Relaxed structures from a DFT study of Mn at the Σ5 (210)[001] symmetric tilt grain boundary in bcc Mo

They can include metastable forms and reference structures, such as a clean host or a free molecule. Learned potentials proposed many of the starting structures, and made any amorphous part.

A slab (Mo146), relaxed in r2SCAN with the first 21 atoms held:
146
Lattice="12.6031 0 0 0 7.0453 0 0 0 38.36" pbc="T T F"
Mo 2.376 6.385 17.696
Mo 5.518 6.445 17.735
Mo 8.611 6.407 17.716
Mo 11.773 6.369 17.674
Mo 0.765 4.234 18.107
Mo 3.894 4.19 18.112
Mo 7.087 4.167 18.13
Mo 10.257 4.192 18.113
Mo 11.947 1.785 18.876
Mo 1.913 1.766 19.008
Mo 9.458 1.677 19.153
Mo 4.397 1.759 19.28
Mo 6.964 1.787 19.431
Mo 2.398 4.194 20.187
Mo 5.528 4.236 20.19
Mo 8.638 4.195 20.188
Mo 11.805 4.174 20.171
Mo 0.776 6.447 20.563
Mo 3.915 6.391 20.597
Mo 7.118 6.372 20.633
Mo 10.282 6.41 20.575
Mo 5.498 4.854 6.522
Mo 3.957 2.846 7.118
Mo 7.033 2.843 7.118
Mo 0.785 2.716 7.157
Mo 10.196 2.715 7.16
Mo 2.336 0.766 7.728
Mo 5.493 0.832 7.701
Mo 8.649 0.765 7.736
Mo 11.794 0.806 7.704
Mo 3.942 5.637 8.331
Mo 7.046 5.634 8.334
Mo 0.787 5.738 8.409
Mo 10.198 5.736 8.414
Mo 11.794 3.55 9.029
Mo 2.336 3.561 9.05
Mo 5.494 3.535 9.128
Mo 8.65 3.559 9.058
Mo 0.76 1.423 9.799
Mo 3.909 1.413 9.786
Mo 7.079 1.411 9.792
Mo 10.224 1.422 9.805
Mo 11.793 6.351 10.443
Mo 8.651 6.35 10.487
Mo 2.334 6.352 10.477
Mo 5.494 6.351 10.47
Mo 0.763 4.239 11.174
Mo 3.913 4.247 11.199
Mo 7.074 4.245 11.207
Mo 10.221 4.239 11.182
Mo 2.348 2.137 11.894
Mo 5.495 2.125 11.917
Mo 8.639 2.135 11.902
Mo 11.792 2.126 11.892
Mo 0.772 0.015 12.582
Mo 3.924 0.021 12.61
Mo 7.067 0.022 12.626
Mo 10.208 0.015 12.591
Mo 2.347 4.964 13.309
Mo 5.495 4.962 13.316
Mo 8.638 4.957 13.321
Mo 11.793 4.969 13.288
Mo 0.769 2.858 13.964
Mo 3.92 2.855 14.004
Mo 7.066 2.854 14.026
Mo 10.213 2.854 13.982
Mo 2.351 0.714 14.708
Mo 5.496 0.712 14.735
Mo 8.632 0.711 14.723
Mo 11.793 0.714 14.703
Mo 0.769 5.675 15.416
Mo 3.922 5.683 15.446
Mo 10.214 5.676 15.427
Mo 7.066 5.688 15.474
Mo 5.487 3.549 16.103
Mo 8.659 3.547 16.102
Mo 2.324 3.554 16.083
Mo 11.807 3.552 16.069
Mo 0.765 1.406 16.671
Mo 10.239 1.411 16.701
Mo 3.876 1.421 16.773
Mo 7.081 1.435 16.866
Mo 11.807 1.434 21.448
Mo 2.415 1.422 21.526
Mo 5.527 1.407 21.633
Mo 8.654 1.412 21.605
Mo 0.801 3.543 22.179
Mo 7.087 3.549 22.226
Mo 10.235 3.547 22.191
Mo 3.964 3.553 22.209
Mo 11.828 5.686 22.84
Mo 2.366 5.681 22.862
Mo 5.52 5.675 22.889
Mo 8.678 5.676 22.878
Mo 0.793 0.712 23.558
Mo 3.937 0.712 23.583
Mo 7.1 0.711 23.602
Mo 10.261 0.709 23.57
Mo 2.369 2.856 24.302
Mo 5.521 2.863 24.34
Mo 8.678 2.858 24.325
Mo 11.825 2.855 24.284
Mo 0.793 4.952 24.964
Mo 3.941 4.96 24.984
Mo 7.099 4.959 24.995
Mo 10.255 4.954 24.972
Mo 2.365 0.03 25.702
Mo 5.518 0.031 25.724
Mo 8.681 0.03 25.716
Mo 11.827 0.03 25.688
Mo 0.794 2.128 26.391
Mo 3.942 2.128 26.402
Mo 7.099 2.127 26.409
Mo 10.252 2.128 26.395
Mo 2.368 4.255 27.105
Mo 5.521 4.257 27.121
Mo 8.675 4.256 27.115
Mo 11.824 4.253 27.098
Mo 0.793 6.346 27.798
Mo 3.943 6.348 27.811
Mo 7.098 6.35 27.816
Mo 10.251 6.347 27.804
Mo 2.369 1.419 28.545
Mo 11.824 1.418 28.539
Mo 5.52 1.422 28.556
Mo 8.675 1.421 28.552
Mo 0.795 3.533 29.186
Mo 3.945 3.533 29.195
Mo 7.097 3.535 29.198
Mo 10.248 3.533 29.19
Mo 2.369 5.673 29.968
Mo 5.521 5.677 29.975
Mo 8.673 5.676 29.972
Mo 11.823 5.672 29.964
Mo 0.795 0.781 30.589
Mo 3.946 0.781 30.6
Mo 7.096 0.783 30.602
Mo 10.246 0.78 30.595
Mo 2.368 2.899 31.28
Mo 5.52 2.903 31.286
Mo 8.674 2.902 31.284
Mo 11.823 2.897 31.276
Mo 0.792 4.84 31.829
Mo 3.94 4.842 31.836
Mo 7.097 4.841 31.838
Mo 10.252 4.842 31.832
